Relaxed structures from a DFT study of one H2 molecule in amorphous SiO2 of ordinary density, built by bond switching

They can include metastable forms, forms that only their symmetry keeps from distorting, and reference structures, such as a clean host or a free molecule. Many lattices were held, and may come from another functional. Learned potentials proposed many of the starting structures, and made any amorphous part.

A cell of the film with one added H2 (2 H, 72 O and 36 Si atoms), relaxed in r2SCAN+rVV10:
110
Lattice="11.4902 0.0023 0.0494 0.0017 11.7105 0.0344 0.0495 0.0341 11.5699" pbc="T T T"
O 4.945 4.177 0.227
O 2.562 5.84 0.202
Si 6.053 7.62 0.223
O 0.737 7.676 0.249
Si 1.249 2.074 0.352
Si 4.322 2.679 0.386
O 2.734 2.68 0.637
O 1.276 0.518 0.823
Si 8.136 4.2 1.143
O 5.086 6.685 1.115
H 4.962 10.608 1.086
O 0.193 3.001 1.169
Si 1.546 6.616 1.207
O 7.063 8.413 1.165
Si 6.801 1.521 1.445
Si 5.328 5.143 1.484
O 5.242 2.025 1.587
O 7.932 2.665 1.563
O 9.611 4.692 1.556
H 4.654 10.966 1.664
O 6.916 5.021 1.845
O 0.586 5.518 1.916
Si 11.079 4.246 2.082
O 9.262 9.264 2.055
O 2.396 7.465 2.316
Si 1.221 11.53 2.309
Si 7.808 8.726 2.535
O 2.14 10.188 2.477
O 11.169 11.07 2.597
O 7.145 0.545 2.658
O 4.344 4.696 2.661
O 0.168 8.484 2.811
Si 10.534 9.621 2.96
Si 1.743 8.725 3.104
O 1.696 0.976 3.29
O 7.062 9.827 3.438
O 7.877 7.423 3.491
O 10.872 3.803 3.634
Si 7.151 11.329 4.004
O 3.391 2.799 4.228
Si 4.182 4.201 4.176
O 10.08 9.625 4.5
Si 2.433 1.564 4.594
O 8.345 3.762 4.557
O 1.971 8.754 4.699
O 5.667 4.03 4.782
Si 9.919 3.613 4.937
O 3.3 5.35 4.877
O 5.827 11.594 4.882
O 8.48 11.586 4.916
Si 8.216 7.162 5.047
O 9.819 6.888 5.085
O 3.277 0.372 5.259
Si 7.103 4.32 5.451
Si 9.804 10.831 5.52
O 1.293 2.053 5.63
O 10.124 2.191 5.642
O 7.347 5.914 5.603
O 0.878 6.237 5.659
O 4.171 9.621 5.668
O 11.176 11.662 5.722
Si 4.534 11.205 5.752
O 7.828 8.405 6.01
O 10.357 4.622 6.127
Si 2.405 5.894 6.094
Si 10.815 6.165 6.132
Si 2.815 8.824 6.083
Si 11.402 1.447 6.266
O 3.076 7.297 6.58
O 7.115 3.582 6.893
O 9.558 10.164 6.964
O 2.392 4.726 7.206
Si 8.263 9.272 7.308
O 2.043 9.602 7.292
O 4.807 11.496 7.322
O 10.583 6.823 7.589
O 7.142 10.363 7.639
O 4.625 3.364 7.699
O 11.448 1.524 7.887
Si 6.17 3.377 8.185
Si 3.127 3.687 8.208
O 2.409 2.256 8.301
Si 5.698 10.559 8.291
O 5.098 9.056 8.459
O 8.596 8.323 8.559
Si 9.53 7.025 8.8
Si 1.184 1.394 8.904
O 8.582 5.738 8.933
Si 1.751 9.945 8.863
O 6.631 2.019 8.961
O 1.552 11.532 9.046
O 6.271 4.641 9.183
O 0.496 9.094 9.451
O 3.071 4.442 9.644
O 1.385 6.562 9.559
O 3.948 6.945 9.667
Si 4.279 8.528 9.748
O 5.777 11.319 9.704
O 2.967 9.46 9.825
Si 7.429 5.386 10.006
Si 6.039 1.112 10.176
Si 2.77 5.939 10.157
O 10.356 7.202 10.172
Si 0.4 7.675 10.245
O 0.859 2.039 10.358
O 4.647 1.839 10.617
O 6.893 6.739 10.712
O 8.042 4.387 11.111
O 5.186 8.754 11.059
O 6.979 0.976 11.494

A cell of the film with one added H2 (2 H, 72 O and 36 Si atoms), relaxed in r2SCAN+rVV10:
110
Lattice="11.4902 0.0023 0.0494 0.0017 11.7105 0.0344 0.0495 0.0341 11.5699" pbc="T T T"
O 4.95 4.173 0.235
O 2.563 5.832 0.204
Si 6.039 7.627 0.237
O 0.736 7.668 0.251
Si 1.25 2.063 0.356
Si 4.319 2.678 0.385
O 2.731 2.68 0.633
O 1.287 0.509 0.832
Si 8.135 4.207 1.139
O 5.081 6.685 1.129
O 0.192 2.991 1.171
Si 1.547 6.608 1.208
O 7.066 8.407 1.172
Si 6.794 1.522 1.444
Si 5.329 5.142 1.492
O 5.229 2.008 1.584
O 7.919 2.671 1.553
O 9.613 4.684 1.558
O 6.919 5.028 1.848
O 0.587 5.509 1.917
Si 11.081 4.238 2.085
O 9.269 9.254 2.06
O 2.4 7.456 2.315
Si 1.233 11.52 2.316
Si 7.812 8.723 2.54
O 2.155 10.179 2.477
O 11.18 11.058 2.6
O 7.133 0.547 2.659
O 4.348 4.686 2.666
O 0.177 8.477 2.818
Si 10.541 9.612 2.965
Si 1.753 8.717 3.105
O 1.7 0.968 3.297
O 7.066 9.83 3.437
O 7.872 7.425 3.501
O 10.874 3.799 3.638
Si 7.153 11.331 4.006
O 3.401 2.788 4.234
Si 4.185 4.194 4.182
O 10.081 9.619 4.504
Si 2.44 1.555 4.599
O 8.348 3.757 4.566
O 1.985 8.744 4.699
O 5.671 4.028 4.789
Si 9.923 3.611 4.943
O 3.297 5.341 4.878
O 5.836 11.587 4.897
O 8.49 11.592 4.905
O 9.825 6.877 5.071
Si 8.223 7.159 5.053
O 3.281 0.359 5.262
Si 7.106 4.319 5.459
Si 9.809 10.835 5.513
O 1.302 2.05 5.636
O 10.131 2.19 5.648
O 7.353 5.912 5.609
O 0.881 6.236 5.668
O 4.18 9.611 5.679
O 11.185 11.661 5.707
Si 4.539 11.196 5.76
O 7.849 8.397 6.026
O 10.36 4.621 6.133
Si 2.407 5.887 6.098
Si 10.816 6.165 6.132
Si 2.822 8.813 6.086
Si 11.411 1.441 6.264
O 3.083 7.287 6.585
O 7.117 3.584 6.902
O 9.559 10.185 6.964
O 2.394 4.717 7.208
Si 8.273 9.283 7.315
O 2.042 9.589 7.291
O 4.801 11.489 7.332
O 10.567 6.837 7.579
O 7.137 10.364 7.631
O 4.625 3.353 7.704
O 11.45 1.507 7.885
Si 6.169 3.375 8.192
Si 3.127 3.68 8.213
O 2.406 2.251 8.31
Si 5.7 10.555 8.297
O 5.108 9.051 8.479
O 8.615 8.355 8.58
H 10.901 4.089 8.786
Si 9.525 7.036 8.8
Si 1.184 1.383 8.907
O 8.548 5.771 8.918
Si 1.748 9.935 8.86
O 6.638 2.018 8.965
O 1.554 11.521 9.041
O 6.261 4.638 9.192
H 11.257 4.384 9.371
O 0.49 9.087 9.451
O 3.076 4.441 9.646
O 1.398 6.566 9.558
O 3.96 6.944 9.682
O 5.782 11.318 9.707
Si 4.279 8.53 9.765
O 2.961 9.451 9.826
Si 7.413 5.403 10.006
Si 6.04 1.111 10.176
Si 2.779 5.938 10.16
O 10.362 7.182 10.17
Si 0.402 7.668 10.245
O 0.858 2.014 10.365
O 4.649 1.842 10.613
O 6.867 6.75 10.713
O 8.048 4.413 11.109
O 5.165 8.766 11.09
O 6.976 0.969 11.498

A cell of the film with one added H2 (2 H, 72 O and 36 Si atoms), relaxed in r2SCAN+rVV10:
110
Lattice="11.4902 0.0023 0.0494 0.0017 11.7105 0.0344 0.0495 0.0341 11.5699" pbc="T T T"
O 4.907 4.162 0.211
O 2.522 5.819 0.182
Si 6.003 7.605 0.212
O 0.697 7.654 0.226
Si 1.21 2.056 0.334
Si 4.283 2.663 0.367
O 2.695 2.661 0.616
O 1.237 0.5 0.808
H 4.831 10.61 1.018
Si 8.096 4.187 1.125
O 5.043 6.667 1.106
O 7.017 8.398 1.148
O 0.154 2.984 1.153
Si 1.506 6.596 1.185
Si 6.761 1.507 1.431
O 7.892 2.651 1.542
O 9.572 4.676 1.537
Si 5.288 5.124 1.471
O 5.202 2.012 1.571
H 4.616 11.01 1.609
O 6.877 5.006 1.83
O 0.546 5.5 1.898
O 9.217 9.253 2.039
Si 11.039 4.229 2.065
O 2.354 7.448 2.293
Si 1.181 11.512 2.294
Si 7.763 8.713 2.518
O 2.098 10.169 2.46
O 7.101 0.536 2.649
O 4.305 4.673 2.645
O 11.128 11.055 2.58
O 0.124 8.467 2.788
Si 10.491 9.606 2.942
Si 1.7 8.706 3.083
O 1.658 0.956 3.276
O 7.017 9.814 3.421
O 7.833 7.41 3.474
O 10.83 3.786 3.617
Si 7.108 11.315 3.992
O 3.35 2.781 4.216
Si 4.141 4.183 4.162
O 8.302 3.743 4.54
O 10.04 9.607 4.483
Si 2.392 1.546 4.581
O 1.929 8.731 4.677
O 5.626 4.012 4.77
Si 9.876 3.595 4.919
O 3.26 5.335 4.858
O 5.787 11.576 4.875
O 8.44 11.568 4.901
Si 8.177 7.144 5.028
O 9.78 6.866 5.058
O 3.236 0.356 5.25
Si 7.062 4.303 5.436
Si 9.765 10.814 5.502
O 1.25 2.038 5.614
O 10.081 2.172 5.622
O 7.308 5.896 5.584
O 0.836 6.214 5.647
O 4.126 9.603 5.652
Si 4.491 11.186 5.741
O 11.137 11.645 5.704
O 7.795 8.385 5.996
O 10.312 4.603 6.111
Si 2.364 5.875 6.078
Si 10.772 6.145 6.113
Si 2.769 8.805 6.062
Si 11.36 1.431 6.248
O 3.03 7.28 6.566
O 7.077 3.566 6.879
O 9.521 10.15 6.947
O 2.359 4.703 7.187
Si 8.225 9.258 7.291
O 1.994 9.586 7.268
O 4.76 11.472 7.314
O 10.532 6.809 7.566
O 7.1 10.348 7.613
O 4.587 3.334 7.684
O 11.403 1.51 7.869
Si 6.132 3.355 8.171
Si 3.089 3.663 8.191
O 2.367 2.234 8.285
Si 5.661 10.538 8.277
O 5.069 9.033 8.45
O 8.556 8.316 8.548
Si 9.483 7.011 8.781
Si 1.705 9.926 8.839
Si 1.139 1.375 8.887
O 6.598 1.999 8.946
O 8.527 5.731 8.911
O 1.5 11.511 9.026
O 6.225 4.62 9.169
O 0.455 9.068 9.428
O 1.342 6.534 9.538
O 3.035 4.42 9.626
O 3.904 6.927 9.647
Si 4.235 8.51 9.731
O 5.746 11.298 9.69
O 2.926 9.445 9.797
Si 7.38 5.374 9.989
Si 2.73 5.917 10.137
Si 6.004 1.092 10.162
O 10.314 7.177 10.152
Si 0.358 7.649 10.222
O 0.816 2.019 10.342
O 4.613 1.822 10.6
O 6.838 6.726 10.695
O 8.002 4.381 11.094
O 5.128 8.735 11.052
O 6.941 0.956 11.482

A cell of the film with one added H2 (2 H, 72 O and 36 Si atoms), relaxed in r2SCAN+rVV10:
110
Lattice="11.4902 0.0023 0.0494 0.0017 11.7105 0.0344 0.0495 0.0341 11.5699" pbc="T T T"
O 2.633 5.813 0.218
Si 6.113 7.604 0.247
O 5.02 4.15 0.252
O 0.817 7.659 0.259
Si 1.314 2.053 0.365
Si 4.387 2.655 0.399
O 2.799 2.661 0.643
O 1.347 0.496 0.837
O 5.15 6.663 1.138
O 0.26 2.979 1.186
Si 8.197 4.182 1.164
Si 1.617 6.593 1.219
O 7.138 8.383 1.184
Si 6.86 1.498 1.462
Si 5.395 5.121 1.507
O 5.295 1.981 1.599
O 7.983 2.647 1.585
O 9.676 4.665 1.573
O 6.982 5.006 1.871
O 0.649 5.5 1.923
Si 11.146 4.227 2.096
O 9.332 9.248 2.08
O 2.469 7.439 2.329
Si 1.301 11.506 2.323
O 2.222 10.164 2.479
Si 7.879 8.702 2.556
O 11.25 11.047 2.619
O 7.202 0.513 2.669
O 4.41 4.671 2.68
O 0.245 8.464 2.821
Si 10.61 9.6 2.978
Si 1.821 8.704 3.112
O 1.777 0.95 3.305
O 7.95 7.4 3.512
O 7.124 9.8 3.456
O 10.944 3.789 3.651
Si 7.221 11.303 4.021
Si 4.253 4.179 4.197
O 3.467 2.774 4.251
O 10.161 9.598 4.52
Si 2.509 1.538 4.612
O 8.418 3.745 4.574
O 2.051 8.734 4.707
O 5.74 4.012 4.798
O 3.37 5.328 4.897
O 5.906 11.572 4.91
O 8.558 11.561 4.921
Si 9.991 3.595 4.953
O 9.892 6.864 5.103
Si 8.289 7.141 5.068
O 3.352 0.347 5.279
Si 7.175 4.302 5.469
Si 9.88 10.808 5.533
O 1.367 2.03 5.644
O 10.197 2.169 5.648
O 7.419 5.894 5.625
O 0.949 6.216 5.681
O 4.249 9.595 5.685
O 11.25 11.641 5.737
Si 4.609 11.18 5.773
O 7.904 8.385 6.03
O 10.429 4.598 6.147
Si 2.475 5.873 6.114
Si 2.889 8.803 6.093
Si 10.886 6.141 6.153
Si 11.474 1.428 6.278
O 3.145 7.278 6.598
O 7.187 3.562 6.91
O 9.631 10.149 6.98
O 2.464 4.704 7.225
Si 8.337 9.255 7.326
O 2.116 9.587 7.298
O 4.874 11.468 7.346
O 10.649 6.8 7.609
O 4.696 3.336 7.713
O 7.213 10.345 7.65
O 11.514 1.511 7.898
Si 6.24 3.356 8.201
Si 3.2 3.664 8.225
O 2.476 2.236 8.323
Si 5.773 10.535 8.311
O 5.184 9.03 8.491
O 8.67 8.31 8.58
Si 9.597 7.008 8.821
Si 1.247 1.375 8.918
Si 1.823 9.927 8.868
O 6.706 2 8.977
O 8.644 5.726 8.957
O 1.608 11.511 9.056
O 6.335 4.622 9.198
O 0.575 9.064 9.453
O 1.454 6.531 9.574
O 3.153 4.423 9.66
O 4.014 6.934 9.692
O 5.856 11.299 9.721
Si 4.349 8.516 9.776
O 3.042 9.454 9.832
Si 7.487 5.373 10.026
Si 6.111 1.093 10.19
Si 2.843 5.917 10.173
O 10.428 7.184 10.191
Si 0.474 7.651 10.256
O 0.918 2.016 10.373
O 4.718 1.821 10.626
O 6.943 6.726 10.726
O 8.099 4.375 11.134
O 5.239 8.744 11.099
H 9.846 10.983 11.148
H 10.582 11.065 11.065
O 7.047 0.955 11.511

A cell of the film with one added H2 (2 H, 72 O and 36 Si atoms), relaxed in r2SCAN+rVV10:
110
Lattice="11.6134 0.1651 0.2211 0.1657 11.8812 -0.0289 0.2211 -0.0281 11.6669" pbc="T T T"
Si 5.817 10.817 0.422
O 10.498 6.214 0.669
Si 11.585 2.874 1.026
O 11.66 8.631 1.042
Si 1.107 9.684 0.95
Si 9.512 5.037 1.126
O 7.233 11.142 1.121
O 4.469 2.247 1.188
O 11.26 1.316 1.261
O 6.418 4.364 1.53
O 2.492 9.085 1.465
O 1.357 3.089 1.551
O 4.796 10.323 1.557
O 10.413 3.801 1.658
O 9.695 11.369 1.942
O 0.607 10.749 2.053
O 8.564 5.639 2.304
Si 8.162 11.673 2.312
Si 10.929 0.182 2.354
Si 3.768 9.391 2.383
O 7.83 1.396 2.542
O 4.351 7.905 2.676
Si 4.245 2.104 2.77
Si 7.165 4.993 2.826
O 3.373 0.762 3.024
Si 1.773 3.563 3.045
O 1.519 5.144 3.177
O 3.36 3.358 3.269
O 6.173 6.052 3.507
O 6.585 8.633 3.542
O 5.587 2.027 3.662
O 11.516 7.341 3.727
Si 5.484 7.486 3.746
O 7.794 10.917 3.709
O 10.898 0.837 3.829
Si 7.19 2.195 3.804
O 7.53 3.773 3.824
O 9.149 8.649 3.826
O 3.389 10.179 3.773
O 0.937 2.685 4.134
Si 1.044 6.256 4.229
Si 7.781 9.402 4.268
Si 3.215 11.717 4.285
Si 10.182 7.695 4.583
Si 0.354 1.264 4.673
O 1.553 0.18 4.846
O 2.24 7.203 4.753
O 7.851 1.536 5.114
O 9.533 6.265 5.086
O 4.833 7.53 5.222
O 4.081 0.245 5.488
O 0.368 5.467 5.487
Si 3.386 7.304 5.896
O 10.68 8.476 5.92
O 7.512 9.307 5.861
Si 10.441 5.513 6.231
O 11.18 1.647 6.286
O 10.034 4.006 6.519
O 3.393 5.858 6.638
Si 7.682 1.156 6.673
Si 4.841 0.371 6.903
O 3.122 8.545 6.926
O 6.1 1.418 6.962
O 8.132 11.49 7.038
O 5.608 10.773 7.145
Si 10.267 2.583 7.248
Si 7.134 10.212 7.15
Si 10.848 7.963 7.443
O 8.778 1.996 7.507
O 10.325 6.427 7.572
O 0.785 7.832 7.636
O 4.092 3.575 7.863
O 3.829 0.916 8.037
Si 3.852 5.164 8.012
Si 2.05 8.688 8.142
O 9.975 8.95 8.358
O 5.207 5.911 8.518
O 7.253 9.374 8.504
O 1.577 10.19 8.548
O 11.024 2.745 8.661
Si 3.583 2.334 8.787
O 2.004 2.559 8.944
O 2.72 5.423 9.162
Si 0.557 2.141 9.487
O 2.665 8.047 9.49
O 0.585 0.547 9.7
Si 0.827 10.847 9.845
Si 7.23 8.87 10.028
Si 10.16 9.093 9.956
Si 5.652 6.206 10.052
O 6.786 7.332 10.071
O 4.333 2.351 10.223
O 10.912 10.486 10.239
Si 2.803 6.627 10.256
O 11.091 7.839 10.392
O 6.312 4.882 10.646
O 8.715 9.043 10.657
H 8.948 1.281 10.786
H 9.405 0.709 10.931
O 0.29 2.914 10.882
O 4.302 6.587 10.899
O 6.197 9.667 10.955
O 1.591 10.413 11.204
O 5.36 0.217 11.328
O 6.781 2.48 11.321
O 1.588 6.473 11.306
Si 5.288 1.819 11.414
O 8.738 4.407 11.634
Si 7.156 4.017 11.689
Si 11.733 7.29 11.773

A cell of the film with one added H2 (2 H, 72 O and 36 Si atoms), relaxed in r2SCAN+rVV10:
110
Lattice="11.6134 0.1651 0.2211 0.1657 11.8812 -0.0289 0.2211 -0.0281 11.6669" pbc="T T T"
Si 5.816 10.81 0.425
O 10.503 6.215 0.667
Si 1.104 9.689 0.946
Si 11.569 2.866 1.028
O 11.658 8.635 1.04
Si 9.512 5.042 1.122
O 7.228 11.132 1.131
O 4.472 2.244 1.191
O 11.214 1.313 1.254
O 6.418 4.366 1.516
O 2.487 9.088 1.463
O 1.345 3.059 1.559
O 4.791 10.32 1.558
O 10.41 3.808 1.66
O 0.605 10.758 2.045
O 9.684 11.348 1.966
O 8.559 5.648 2.295
Si 8.151 11.661 2.327
Si 10.915 0.178 2.356
Si 3.762 9.388 2.383
O 7.823 1.386 2.545
O 4.341 7.901 2.673
Si 4.242 2.103 2.773
Si 7.163 4.994 2.814
O 3.373 0.76 3.03
Si 1.763 3.552 3.047
O 1.498 5.133 3.17
O 3.352 3.357 3.266
O 6.165 6.045 3.497
O 6.576 8.624 3.542
O 5.583 2.034 3.667
O 11.503 7.333 3.726
Si 5.474 7.478 3.741
O 7.774 10.911 3.724
O 10.896 0.836 3.829
Si 7.187 2.197 3.802
O 7.534 3.773 3.809
O 9.138 8.646 3.833
O 3.385 10.176 3.774
O 0.936 2.68 4.146
Si 1.031 6.246 4.225
Si 7.767 9.393 4.276
Si 3.212 11.713 4.288
Si 10.171 7.69 4.585
Si 0.351 1.257 4.678
O 2.231 7.189 4.747
O 1.549 0.172 4.848
O 7.847 1.545 5.115
O 9.521 6.261 5.09
O 4.823 7.516 5.217
O 4.076 0.238 5.494
O 0.357 5.459 5.484
Si 3.376 7.293 5.891
O 10.677 8.469 5.922
O 7.494 9.289 5.868
Si 10.43 5.507 6.232
O 11.175 1.64 6.29
O 10.025 4 6.52
O 3.383 5.85 6.638
Si 7.678 1.151 6.67
Si 4.837 0.366 6.909
O 3.113 8.538 6.918
O 6.097 1.411 6.965
O 8.129 11.481 7.014
Si 7.128 10.207 7.151
O 5.603 10.768 7.155
Si 10.261 2.578 7.25
Si 10.845 7.956 7.444
O 8.775 1.986 7.507
O 10.319 6.42 7.573
O 0.782 7.821 7.638
O 4.09 3.57 7.867
O 3.826 0.912 8.044
Si 3.849 5.16 8.012
Si 2.046 8.682 8.139
O 9.975 8.945 8.36
O 5.206 5.908 8.51
O 7.26 9.379 8.511
O 1.569 10.182 8.544
O 11.019 2.743 8.662
Si 3.583 2.331 8.792
O 2.004 2.556 8.952
O 2.721 5.42 9.166
Si 0.554 2.139 9.488
O 2.67 8.045 9.485
O 0.574 0.544 9.691
Si 0.82 10.844 9.84
H 8.72 11.972 9.874
Si 5.657 6.2 10.043
Si 7.233 8.866 10.031
Si 10.161 9.085 9.958
O 6.79 7.327 10.063
H 8.08 0.577 10.209
O 4.337 2.348 10.227
O 10.907 10.483 10.238
Si 2.809 6.626 10.256
O 11.099 7.836 10.389
O 6.319 4.872 10.629
O 8.718 9.029 10.662
O 0.284 2.907 10.884
O 4.309 6.583 10.894
O 6.198 9.658 10.961
O 1.589 10.414 11.198
O 5.361 0.212 11.332
O 6.787 2.47 11.322
O 1.597 6.478 11.311
Si 5.29 1.815 11.418
O 8.743 4.407 11.628
Si 7.162 4.012 11.678
Si 11.739 7.291 11.773

A cell of the film with one added H2 (2 H, 72 O and 36 Si atoms), relaxed in r2SCAN+rVV10:
110
Lattice="11.6134 0.1651 0.2211 0.1657 11.8812 -0.0289 0.2211 -0.0281 11.6669" pbc="T T T"
Si 5.83 10.796 0.43
O 10.492 6.235 0.667
Si 1.11 9.697 0.95
Si 11.556 2.87 1.031
Si 9.503 5.057 1.116
O 11.661 8.643 1.062
O 7.251 11.11 1.123
O 4.494 2.22 1.188
O 11.184 1.32 1.255
O 6.412 4.363 1.502
O 2.499 9.101 1.459
O 1.331 3.05 1.568
O 4.808 10.32 1.573
O 10.402 3.823 1.655
O 0.623 10.778 2.042
O 9.694 11.33 1.993
O 8.544 5.658 2.287
Si 8.156 11.642 2.333
Si 10.918 0.182 2.363
Si 3.771 9.388 2.388
O 7.821 1.366 2.548
O 4.342 7.897 2.677
Si 4.25 2.095 2.769
Si 7.154 4.987 2.803
O 3.376 0.756 3.031
Si 1.768 3.547 3.05
O 3.36 3.354 3.247
O 1.505 5.128 3.173
O 6.149 6.022 3.5
O 6.582 8.597 3.554
O 5.586 2.031 3.672
O 11.503 7.326 3.725
Si 5.469 7.461 3.748
O 7.762 10.896 3.727
O 10.907 0.844 3.834
Si 7.192 2.187 3.801
O 7.545 3.762 3.785
O 9.141 8.642 3.841
O 3.393 10.171 3.78
O 0.955 2.677 4.162
Si 1.033 6.242 4.226
Si 7.766 9.379 4.284
Si 3.219 11.71 4.29
Si 10.174 7.681 4.589
Si 0.364 1.255 4.687
O 2.229 7.19 4.747
O 1.556 0.164 4.854
O 7.853 1.545 5.119
O 9.523 6.251 5.09
O 4.819 7.502 5.223
O 4.086 0.24 5.491
O 0.36 5.456 5.487
Si 3.369 7.289 5.897
O 10.682 8.456 5.926
O 7.496 9.285 5.877
H 7.129 4.634 6.225
Si 10.433 5.498 6.233
O 11.187 1.629 6.3
O 10.038 3.986 6.512
O 3.365 5.847 6.645
Si 7.682 1.151 6.675
Si 4.84 0.368 6.909
H 6.902 4.615 6.936
O 3.107 8.536 6.921
O 6.101 1.411 6.969
O 8.127 11.48 7.027
Si 7.127 10.204 7.159
O 5.602 10.768 7.158
Si 10.271 2.57 7.254
O 8.785 1.977 7.515
Si 10.845 7.944 7.45
O 10.317 6.408 7.576
O 0.781 7.808 7.647
O 4.094 3.576 7.88
O 3.824 0.916 8.037
Si 3.835 5.163 8.021
Si 2.041 8.677 8.144
O 9.972 8.935 8.361
O 5.186 5.925 8.516
O 7.25 9.375 8.518
O 1.557 10.177 8.543
O 11.029 2.746 8.664
Si 3.59 2.33 8.798
O 2.012 2.561 8.966
O 2.71 5.419 9.178
Si 0.56 2.142 9.493
O 2.671 8.045 9.49
O 0.585 0.547 9.694
Si 0.811 10.847 9.837
Si 5.648 6.197 10.049
Si 7.23 8.853 10.036
Si 10.157 9.098 9.957
O 6.794 7.312 10.069
O 4.352 2.33 10.227
O 10.889 10.505 10.228
Si 2.804 6.629 10.265
O 11.109 7.864 10.4
O 6.305 4.857 10.615
O 8.715 9.029 10.663
O 0.281 2.909 10.888
O 4.305 6.582 10.906
O 6.193 9.634 10.973
O 1.578 10.407 11.192
O 5.388 0.197 11.326
O 6.806 2.463 11.314
O 1.592 6.487 11.322
Si 5.314 1.799 11.413
O 8.738 4.424 11.618
Si 7.162 4.009 11.666
Si 11.737 7.307 11.784

A cell of the film with one added H2 (2 H, 72 O and 36 Si atoms), relaxed in r2SCAN+rVV10:
110
Lattice="11.6134 0.1651 0.2211 0.1657 11.8812 -0.0289 0.2211 -0.0281 11.6669" pbc="T T T"
Si 5.831 10.806 0.418
O 10.47 6.254 0.68
Si 1.113 9.707 0.94
Si 11.561 2.884 1.024
O 11.662 8.655 1.05
Si 9.494 5.065 1.13
O 7.252 11.138 1.104
O 4.492 2.231 1.181
O 11.199 1.333 1.254
O 2.504 9.11 1.447
O 1.337 3.071 1.555
O 10.403 3.832 1.649
O 6.438 4.297 1.57
O 4.822 10.315 1.566
O 0.626 10.784 2.037
O 9.698 11.348 1.977
O 8.547 5.645 2.321
Si 8.16 11.659 2.318
Si 10.924 0.192 2.356
Si 3.777 9.389 2.378
O 7.831 1.382 2.551
O 4.343 7.896 2.674
Si 4.259 2.102 2.763
Si 7.166 4.969 2.855
O 3.39 0.759 3.022
Si 1.776 3.557 3.04
O 3.366 3.358 3.244
O 1.52 5.139 3.17
O 6.146 6.017 3.514
O 6.593 8.59 3.534
O 5.593 2.035 3.668
O 11.518 7.336 3.724
Si 5.474 7.463 3.744
O 7.762 10.897 3.703
O 10.913 0.847 3.831
Si 7.199 2.183 3.817
O 9.149 8.648 3.828
O 3.4 10.175 3.77
O 7.554 3.76 3.86
O 0.959 2.684 4.146
Si 1.045 6.249 4.225
Si 7.769 9.382 4.265
Si 3.232 11.713 4.282
Si 10.182 7.689 4.579
Si 0.374 1.261 4.677
O 1.57 0.173 4.844
O 2.241 7.193 4.756
O 7.851 1.501 5.12
O 9.533 6.259 5.08
O 4.828 7.526 5.221
O 4.1 0.238 5.484
O 0.37 5.458 5.48
Si 3.383 7.304 5.902
O 10.679 8.467 5.918
O 7.493 9.293 5.857
Si 10.442 5.5 6.221
O 11.204 1.636 6.295
O 10.043 3.987 6.489
Si 7.692 1.128 6.682
O 3.398 5.867 6.658
Si 4.846 0.365 6.908
O 3.113 8.551 6.924
O 6.112 1.403 6.978
O 8.13 11.461 7.054
Si 10.279 2.576 7.24
Si 7.122 10.188 7.155
O 5.602 10.763 7.161
Si 10.845 7.952 7.44
O 8.8 1.966 7.502
O 10.33 6.412 7.564
O 0.781 7.825 7.633
O 4.09 3.581 7.872
O 3.824 0.92 8.028
Si 3.849 5.169 8.033
Si 2.038 8.694 8.138
H 7.773 4.628 8.328
O 9.968 8.938 8.352
O 7.235 9.328 8.498
O 1.556 10.195 8.534
O 5.205 5.903 8.554
O 11.031 2.767 8.653
H 8.351 4.925 8.693
Si 3.59 2.333 8.79
O 2.013 2.562 8.962
O 2.713 5.43 9.179
Si 0.556 2.153 9.485
O 2.647 8.058 9.49
O 0.568 0.558 9.685
Si 0.807 10.858 9.83
Si 10.152 9.102 9.947
Si 7.224 8.846 10.031
Si 5.633 6.203 10.093
O 6.793 7.305 10.108
O 4.354 2.338 10.217
O 10.89 10.505 10.22
Si 2.786 6.642 10.265
O 11.094 7.861 10.395
O 6.24 4.875 10.73
O 8.71 9.04 10.651
O 0.277 2.921 10.88
O 4.28 6.621 10.916
O 6.193 9.652 10.953
O 1.577 10.424 11.185
O 5.373 0.204 11.32
O 6.806 2.465 11.312
O 1.571 6.484 11.316
Si 5.311 1.806 11.406
O 8.719 4.445 11.633
Si 7.15 4.003 11.711
Si 11.722 7.314 11.783
